Relaxed structures: 6H SiC(0001)B on Pmc21 AlGaN2(010) [wurtzite (10-10)]

4 cells of SiC(0001)B on 2 of AlGaN2(010), with [11-20] along [10-1]; the film is strained by +2.2% and −4.5% in the plane and +0.3% along its normal. The learned potential PET-MAD placed the film on the substrate, for up to three pairs of terminations. DFT then relaxed up to 6 Å on each side of the interface, with the rest of the substrate held and the rest of the film rigid, and the same atoms of each slab alone.

The interface (16 Al, 36 C, 16 Ga, 32 N and 36 Si atoms), relaxed in r2SCAN+rVV10:
136
Lattice="3.1415 5.0877 0 -3.1415 5.0877 0 0 0 56" pbc="T T F"
N 0 1.965 6.673
N 0 7.053 6.673
Ga 0 0.17 6.886
Ga 0 5.258 6.886
Al -1.57 7.619 7.435
Al 1.572 7.619 7.435
N -1.57 4.422 7.541
N 1.571 4.422 7.541
N -1.571 6.983 9.277
N 1.57 6.983 9.277
Al -1.571 5.1 9.361
Al 1.571 5.1 9.361
Ga -0.001 2.53 10.204
N 0 4.499 10.186
Ga -0.001 7.618 10.204
N 0 9.587 10.186
Ga 0 0.002 12.044
Ga 0 5.09 12.044
N 0 1.963 12.073
N 0 7.051 12.073
Al -1.571 2.544 12.945
Al 1.571 2.544 12.945
N -1.571 4.433 12.982
N 1.571 4.433 12.982
Al -1.571 5.088 14.747
Al 1.571 5.088 14.747
N -1.571 6.976 14.71
N 1.571 6.976 14.71
Ga 0 2.546 15.649
N 0 4.507 15.62
Ga 0 7.634 15.649
N 0 9.595 15.62
Ga 0 0.002 17.479
N 0 1.963 17.508
Ga 0 5.09 17.479
N 0 7.051 17.508
Al -1.571 2.544 18.38
Al 1.571 2.544 18.38
N -1.571 4.433 18.418
N 1.571 4.433 18.418
N -1.571 6.976 20.145
N 1.571 6.976 20.145
Al -1.571 5.088 20.183
Al 1.571 5.088 20.183
Ga 0 2.546 21.084
N 0 4.507 21.055
Ga 0 7.634 21.084
N 0 9.595 21.055
Ga 0 5.102 22.893
Ga 0 10.171 22.894
N 0 1.954 22.952
N 0 7.058 22.969
Al -1.557 2.551 23.837
Al 1.558 2.551 23.837
N -1.56 4.437 23.796
N 1.561 4.437 23.796
Al -1.633 5.068 25.551
Al 1.634 5.068 25.551
N -1.595 6.971 25.647
N 1.596 6.971 25.647
N 0.001 4.509 26.346
N 0 9.563 26.359
Ga 0 7.719 26.472
Ga 0 2.406 26.715
Si 0.001 5.171 27.893
C 0.001 7.039 28.686
C 0.001 2.059 28.829
C -1.45 4.609 28.961
C 1.452 4.609 28.96
Si 0.001 8.881 29.27
Si -1.609 6.344 29.519
Si 1.61 6.344 29.519
Si 0.001 3.682 29.708
C 0.001 8.903 31.292
C -1.564 6.382 31.398
C 1.566 6.382 31.397
C 0.001 3.791 31.514
Si 0.001 0.454 32.009
Si 0.001 5.554 32.045
Si -1.597 3.011 32.053
Si 1.599 3.011 32.053
C 0.001 0.491 33.929
C -1.57 3.035 33.929
C 1.572 3.035 33.929
C 0.001 5.579 33.929
Si 0 3.846 34.564
Si -1.57 6.39 34.564
Si 1.571 6.39 34.564
Si 0 8.934 34.564
C 0.001 3.831 36.447
C -1.57 6.375 36.447
C 1.572 6.375 36.447
C 0.001 8.919 36.447
Si 0 2.101 37.084
Si -1.57 4.645 37.084
Si 1.571 4.645 37.084
Si 0.001 7.189 37.084
C -0.001 2.09 38.966
C -1.571 4.634 38.966
C 1.57 4.634 38.966
C -0.001 7.178 38.966
Si -0.001 0.359 39.607
Si -1.572 2.903 39.607
Si 1.57 2.903 39.607
Si -0.001 5.447 39.607
C -0.001 0.341 41.495
C -1.572 2.885 41.495
C 1.569 2.885 41.495
C -0.001 5.428 41.495
Si -0.001 2.072 42.13
Si -1.572 4.616 42.13
Si 1.57 4.616 42.13
Si -0.001 7.16 42.13
C -0.001 2.088 44.012
C -1.572 4.632 44.012
C 1.57 4.632 44.012
C -0.001 7.176 44.012
Si -0.001 3.818 44.65
Si -1.572 6.362 44.65
Si 1.57 6.362 44.65
Si -0.001 8.905 44.65
C -0.006 3.849 46.549
C -1.571 6.384 46.542
C 1.57 6.383 46.526
C 0.005 8.937 46.549
Si 1.57 3.036 47.092
Si -0.023 0.504 47.196
Si -1.571 2.998 47.199
Si 0.024 5.592 47.198
C 0.011 0.529 49.062
C -1.572 3.054 49.066
C 1.571 3.055 49.092
C -0.007 5.615 49.067
Si -0.039 3.895 49.347
Si -1.57 6.354 49.326
Si 0.036 8.985 49.347

The strained slab of 6H SiC(0001)B alone (36 C and 36 Si atoms), relaxed in r2SCAN+rVV10:
72
Lattice="3.1415 5.0877 0 -3.1415 5.0877 0 0 0 34.56" pbc="T T F"
Si 0.002 5.443 6.62
C -1.459 4.626 7.505
C 1.464 4.626 7.505
C 0.002 7.064 7.52
C 0.002 2.004 7.588
Si 0.002 8.877 7.893
Si 0.003 3.641 8.233
Si -1.653 6.356 8.211
Si 1.658 6.356 8.212
C 0.002 8.906 9.918
C 0.002 3.806 10.088
C -1.554 6.344 10.08
C 1.559 6.345 10.08
Si 0.002 0.439 10.663
Si -1.586 3.001 10.665
Si 1.591 3 10.665
Si 0.002 5.534 10.695
C 0.002 0.475 12.566
C -1.568 3.019 12.566
C 1.573 3.019 12.566
C 0.003 5.563 12.566
Si 0.002 3.831 13.201
Si -1.569 6.375 13.201
Si 1.573 6.375 13.201
Si 0.002 8.918 13.201
C 0.002 3.816 15.084
C -1.568 6.359 15.084
C 1.573 6.359 15.084
C 0.002 8.903 15.084
Si 0.002 2.086 15.72
Si -1.569 4.629 15.72
Si 1.573 4.629 15.72
Si 0.002 7.173 15.72
C 0.001 2.074 17.603
C -1.57 4.618 17.603
C 1.572 4.618 17.603
C 0.001 7.162 17.603
Si 0 0.343 18.244
Si -1.57 2.887 18.244
Si 1.571 2.887 18.244
Si 0 5.431 18.244
C 0 0.325 20.132
C -1.57 2.869 20.132
C 1.571 2.869 20.132
C 0 5.413 20.132
Si 0 2.057 20.767
Si -1.57 4.601 20.767
Si 1.571 4.601 20.767
Si 0 7.144 20.767
C 0 2.072 22.649
C -1.57 4.616 22.649
C 1.571 4.616 22.649
C 0.001 7.16 22.649
Si 0.001 3.802 23.286
Si -1.57 6.346 23.286
Si 1.571 6.346 23.286
Si 0.001 8.89 23.286
C -0.005 3.833 25.186
C -1.569 6.368 25.179
C 1.572 6.368 25.162
C 0.006 8.921 25.186
Si 1.572 3.02 25.729
Si -0.021 0.488 25.833
Si -1.57 2.983 25.836
Si 0.025 5.576 25.835
C 0.013 0.513 27.698
C -1.57 3.038 27.703
C 1.572 3.039 27.729
C -0.006 5.599 27.704
Si -0.037 3.879 27.984
Si -1.568 6.338 27.963
Si 0.038 8.969 27.984

The interface (16 Al, 36 C, 16 Ga, 32 N and 36 Si atoms), relaxed in r2SCAN+rVV10:
136
Lattice="3.1415 5.0877 0 -3.1415 5.0877 0 0 0 56" pbc="T T F"
N 0 1.965 6.657
N 0 7.053 6.657
Ga 0 0.17 6.871
Ga 0 5.258 6.871
Al -1.57 7.619 7.419
Al 1.572 7.619 7.419
N -1.57 4.422 7.526
N 1.571 4.422 7.526
Al -1.571 5.1 9.345
Al 1.571 5.1 9.345
N -1.571 6.983 9.261
N 1.57 6.983 9.261
Ga -0.001 2.53 10.189
N 0 4.499 10.17
Ga -0.001 7.618 10.189
N 0 9.587 10.17
Ga 0 0.002 12.028
Ga 0 5.09 12.028
N 0 1.963 12.057
N 0 7.051 12.057
Al -1.571 2.544 12.93
Al 1.571 2.544 12.93
N -1.571 4.433 12.967
N 1.571 4.433 12.967
Al -1.571 5.088 14.732
Al 1.571 5.088 14.732
N -1.571 6.976 14.695
N 1.571 6.976 14.695
Ga 0 2.546 15.633
N 0 4.507 15.604
Ga 0 7.634 15.633
N 0 9.595 15.604
Ga 0 0.002 17.464
N 0 1.963 17.493
Ga 0 5.09 17.464
N 0 7.051 17.493
Al -1.571 2.544 18.365
Al 1.571 2.544 18.365
N -1.571 4.433 18.402
N 1.571 4.433 18.402
N -1.571 6.976 20.13
N 1.571 6.976 20.13
Al -1.571 5.088 20.167
Al 1.571 5.088 20.167
N 0 4.507 21.039
N 0 9.595 21.039
Ga 0 2.546 21.068
Ga 0 7.634 21.068
Ga 0 0.015 22.877
Ga 0 5.082 22.879
N 0 7.042 22.937
N 0 1.971 22.953
N -1.582 4.437 23.781
N 1.582 4.437 23.781
Al -1.557 7.639 23.821
Al 1.557 7.639 23.821
Al -1.509 5.069 25.537
Al 1.509 5.069 25.537
N -1.545 6.971 25.632
N 1.546 6.971 25.632
N 0 4.476 26.343
N 0 9.6 26.335
Ga 0 2.633 26.451
Ga 0 7.495 26.701
Si 0 0.087 27.882
C 0 1.943 28.68
C 0 7.142 28.808
C -1.688 4.604 28.941
C 1.689 4.604 28.942
Si 0 3.786 29.255
Si -1.525 6.338 29.514
Si 1.526 6.338 29.514
Si 0 8.764 29.693
C 0.001 3.806 31.277
C -1.567 6.375 31.399
C 1.568 6.375 31.399
C 0 8.88 31.502
Si 0.001 2.102 32.011
Si -1.55 4.622 32.011
Si 1.551 4.622 32.011
Si 0.001 7.156 32.071
C 0.001 2.051 33.91
C -1.57 4.595 33.91
C 1.571 4.595 33.91
C 0.001 7.139 33.91
Si 0 0.321 34.546
Si -1.57 2.865 34.546
Si 1.571 2.865 34.546
Si 0 5.409 34.546
C -0.001 0.31 36.429
C -1.572 2.853 36.429
C 1.57 2.853 36.429
C -0.001 5.397 36.429
Si -0.001 3.666 37.069
Si -1.572 6.21 37.069
Si 1.569 6.21 37.069
Si -0.001 8.754 37.069
C -0.002 3.648 38.957
C -1.572 6.192 38.957
C 1.569 6.192 38.957
C -0.002 8.736 38.957
Si -0.001 0.292 39.593
Si -1.572 2.836 39.593
Si 1.569 2.836 39.593
Si -0.001 5.38 39.593
C -0.001 0.308 41.475
C -1.572 2.852 41.475
C 1.569 2.852 41.475
C -0.001 5.396 41.475
Si -0.001 2.038 42.112
Si -1.572 4.581 42.112
Si 1.57 4.581 42.112
Si -0.001 7.125 42.112
C 0 2.049 43.993
C -1.57 4.592 43.993
C 1.571 4.592 43.993
C 0 7.136 43.993
Si 0.001 3.779 44.634
Si -1.57 6.323 44.634
Si 1.571 6.323 44.634
Si 0 8.867 44.634
C -0.001 3.803 46.521
C -1.575 6.346 46.532
C 1.573 6.344 46.532
C -0.001 8.897 46.534
Si -0.001 7.158 47.088
Si -0.002 2.064 47.172
Si -1.58 4.618 47.18
Si 1.578 4.618 47.182
C -0.002 2.032 49.063
C -1.553 4.583 49.056
C 1.556 4.585 49.061
C -0.002 7.116 49.088
Si 0 5.332 49.344
Si -1.543 2.862 49.362
Si 1.539 2.863 49.36

The strained slab of 6H SiC(0001)B alone (36 C and 36 Si atoms), relaxed in r2SCAN+rVV10:
72
Lattice="3.1415 5.0877 0 -3.1415 5.0877 0 0 0 34.56" pbc="T T F"
Si -1.57 2.884 6.606
C -0.107 2.07 7.494
C -1.57 4.505 7.505
C 0.109 7.158 7.494
C 1.572 4.54 7.565
Si -1.57 6.315 7.887
Si 0.09 3.802 8.2
Si 1.572 6.172 8.224
Si -0.088 8.889 8.2
C -1.569 6.339 9.91
C -0.008 3.79 10.073
C 1.572 6.337 10.082
C 0.01 8.878 10.073
Si 0.011 2.053 10.648
Si -1.569 4.619 10.646
Si -0.009 7.141 10.648
Si 1.572 4.598 10.681
C 0.001 2.03 12.544
C -1.569 4.574 12.544
C 1.572 4.574 12.544
C 0.001 7.118 12.544
Si 0.001 0.3 13.18
Si -1.57 2.844 13.18
Si 1.572 2.844 13.18
Si 0.001 5.388 13.18
C 0 0.289 15.062
C -1.571 2.833 15.062
C 1.57 2.833 15.062
C 0 5.377 15.062
Si -0.001 3.645 15.703
Si -1.571 6.189 15.703
Si 1.57 6.189 15.703
Si -0.001 8.733 15.703
C -0.001 3.627 17.591
C -1.571 6.171 17.591
C 1.57 6.171 17.591
C -0.001 8.715 17.591
Si -0.001 0.271 18.227
Si -1.571 2.815 18.227
Si 1.57 2.815 18.227
Si -0.001 5.359 18.227
C -0.001 0.287 20.109
C -1.571 2.831 20.109
C 1.57 2.831 20.109
C -0.001 5.375 20.109
Si 0 2.017 20.746
Si -1.571 4.561 20.746
Si 1.57 4.561 20.746
Si 0 7.104 20.746
C 0.001 2.028 22.627
C -1.57 4.572 22.627
C 1.572 4.572 22.627
C 0.001 7.115 22.627
Si 0.001 3.759 23.268
Si -1.57 6.303 23.268
Si 1.572 6.302 23.268
Si 0.001 8.846 23.268
C 0 3.782 25.154
C -1.574 6.325 25.166
C 1.573 6.324 25.166
C 0 8.876 25.167
Si 0 7.137 25.722
Si -0.001 2.043 25.805
Si -1.58 4.597 25.814
Si 1.579 4.597 25.816
C -0.001 2.011 27.696
C -1.553 4.562 27.69
C 1.557 4.564 27.694
C -0.001 7.095 27.722
Si -1.542 2.842 27.996
Si 1.539 2.842 27.994
Si 0 5.311 27.978

The interface (16 Al, 36 C, 16 Ga, 32 N and 36 Si atoms), relaxed in r2SCAN+rVV10:
136
Lattice="3.1415 5.0877 0 -3.1415 5.0877 0 0 0 57.6" pbc="T T F"
N 0 1.965 6.981
N 0 7.053 6.981
Ga 0 0.17 7.195
Ga 0 5.258 7.195
Al -1.57 7.619 7.744
Al 1.572 7.619 7.744
N -1.57 4.422 7.85
N 1.571 4.422 7.85
N -1.571 6.983 9.586
N 1.57 6.983 9.586
Al -1.571 5.1 9.67
Al 1.571 5.1 9.67
Ga -0.001 2.53 10.513
N 0 4.499 10.495
Ga -0.001 7.618 10.513
N 0 9.587 10.495
Ga 0 0.002 12.353
N 0 1.963 12.382
Ga 0 5.09 12.353
N 0 7.051 12.382
Al -1.571 2.544 13.254
Al 1.571 2.544 13.254
N -1.571 4.433 13.291
N 1.571 4.433 13.291
N -1.571 6.976 15.019
N 1.571 6.976 15.019
Al -1.571 5.088 15.056
Al 1.571 5.088 15.056
N 0 4.507 15.929
N 0 9.595 15.929
Ga 0 2.546 15.957
Ga 0 7.634 15.957
Ga 0 0.002 17.788
N 0 1.963 17.817
Ga 0 5.09 17.788
N 0 7.051 17.817
Al -1.571 2.544 18.689
Al 1.571 2.544 18.689
N -1.571 4.433 18.726
N 1.571 4.433 18.726
Al -1.571 5.088 20.492
Al 1.571 5.088 20.492
N -1.571 6.976 20.454
N 1.571 6.976 20.454
Ga 0 2.546 21.393
N 0 4.507 21.364
Ga 0 7.634 21.393
N 0 9.595 21.364
N -0.02 1.957 23.232
Ga -3.118 5.088 23.239
Ga 0.005 5.089 23.234
N -0.017 7.046 23.221
Al 1.554 2.527 24.093
Al 1.543 7.638 24.088
N -1.542 4.436 24.238
N 1.588 4.421 24.155
N -1.631 6.941 25.823
N 1.456 6.971 25.809
Al 1.612 5.096 25.91
Al -1.527 5.079 26.07
Ga -0.097 2.472 26.724
Ga -0.108 7.634 26.785
N 0.184 4.418 26.924
N -0.001 9.645 26.919
C 0.825 4.474 28.422
C -0.432 1.926 28.585
Si 2.621 5.176 28.71
C -0.448 7.112 28.662
Si 1.078 2.758 29.239
Si -0.541 5.333 29.283
Si 1.171 7.84 29.314
C 2.652 5.206 30.962
C 1.087 2.724 31.103
C -0.49 5.272 31.127
C 1.117 7.794 31.146
Si -0.465 1.852 31.685
Si -2.075 4.449 31.714
Si 1.102 4.452 31.703
Si -0.482 7.005 31.739
C -0.477 1.913 33.586
C -2.059 4.474 33.597
C 1.092 4.474 33.593
C -0.483 7.017 33.608
Si -0.482 3.657 34.229
Si -2.053 6.201 34.229
Si 1.089 6.201 34.229
Si -0.482 8.745 34.229
C -0.483 3.668 36.112
C -2.054 6.212 36.112
C 1.088 6.212 36.112
C -0.483 8.756 36.112
Si 1.087 2.856 36.753
Si -0.483 5.4 36.753
Si 2.658 5.4 36.753
Si 1.087 7.944 36.753
C 1.087 2.874 38.641
C -0.484 5.418 38.641
C 2.658 5.418 38.641
C 1.087 7.962 38.641
Si -0.483 3.686 39.276
Si -2.054 6.23 39.276
Si 1.087 6.23 39.276
Si -0.483 8.774 39.276
C -0.483 3.67 41.158
C -2.054 6.214 41.158
C 1.087 6.214 41.158
C -0.483 8.758 41.158
Si -0.483 1.941 41.795
Si -2.054 4.484 41.795
Si 1.087 4.484 41.795
Si -0.483 7.028 41.795
C -0.482 1.93 43.676
C -2.053 4.473 43.676
C 1.089 4.473 43.676
C -0.482 7.017 43.676
Si 1.089 2.743 44.318
Si -0.482 5.286 44.318
Si 2.66 5.286 44.318
Si 1.089 7.83 44.318
C 1.088 2.722 46.184
C -0.503 5.252 46.223
C 2.678 5.252 46.223
C 1.089 7.825 46.223
Si -0.473 1.911 46.785
Si 1.087 4.451 46.788
Si -0.493 7 46.785
Si -2.054 4.447 46.975
C 1.087 4.505 48.65
C -0.49 1.933 48.654
C -0.478 7.024 48.655
Si 1.086 6.237 48.922
C -2.054 4.478 49.159
Si -0.293 3.565 49.518
Si -2.053 6.372 49.495
Si -0.673 8.655 49.52
C 1.09 2.8 50.639

The strained slab of 6H SiC(0001)B alone (36 C and 36 Si atoms), relaxed in r2SCAN+rVV10:
72
Lattice="3.1415 5.0877 0 -3.1415 5.0877 0 0 0 35.84" pbc="T T F"
C 1.089 4.453 6.914
C -0.467 1.968 6.983
C -0.496 7.056 6.984
Si -0.337 5.347 7.446
Si 2.514 5.348 7.446
Si 1.089 7.804 7.438
Si 1.089 2.758 7.46
C 1.089 2.711 9.398
C -0.496 5.252 9.355
C 2.674 5.253 9.355
C 1.089 7.823 9.361
Si -0.473 1.913 9.965
Si 1.089 4.439 9.965
Si -2.052 4.454 9.982
Si -0.489 7 9.965
C -0.485 1.934 11.864
C -2.051 4.481 11.868
C 1.09 4.484 11.862
C -0.477 7.021 11.864
Si -0.481 3.668 12.491
Si -2.051 6.212 12.491
Si 1.09 6.212 12.491
Si -0.481 8.756 12.491
C -0.482 3.679 14.374
C -2.053 6.223 14.374
C 1.089 6.223 14.374
C -0.482 8.767 14.374
Si 1.089 2.867 15.015
Si -0.482 5.41 15.015
Si 2.659 5.41 15.015
Si 1.089 7.954 15.015
C 1.088 2.885 16.903
C -0.482 5.429 16.903
C 2.659 5.429 16.903
C 1.088 7.972 16.903
Si -0.482 3.697 17.538
Si -2.053 6.241 17.538
Si 1.089 6.241 17.538
Si -0.482 8.784 17.538
C -0.482 3.681 19.42
C -2.053 6.225 19.42
C 1.088 6.225 19.42
C -0.482 8.769 19.42
Si -0.482 1.952 20.057
Si -2.053 4.495 20.057
Si 1.089 4.495 20.057
Si -0.482 7.039 20.057
C -0.481 1.94 21.938
C -2.051 4.484 21.938
C 1.09 4.484 21.938
C -0.481 7.028 21.938
Si 1.09 2.753 22.58
Si -0.481 5.297 22.58
Si 2.661 5.297 22.58
Si 1.09 7.841 22.58
C 1.089 2.733 24.446
C -0.501 5.262 24.485
C 2.679 5.262 24.485
C 1.09 7.836 24.485
Si -0.471 1.922 25.047
Si -0.491 7.011 25.047
Si 1.088 4.462 25.05
Si -2.053 4.457 25.237
C -0.488 1.944 26.916
C 1.088 4.516 26.912
C -0.476 7.035 26.917
Si 1.087 6.248 27.183
C -2.053 4.489 27.421
Si -0.292 3.576 27.78
Si -2.052 6.383 27.757
Si -0.672 8.666 27.782
C 1.091 2.811 28.901
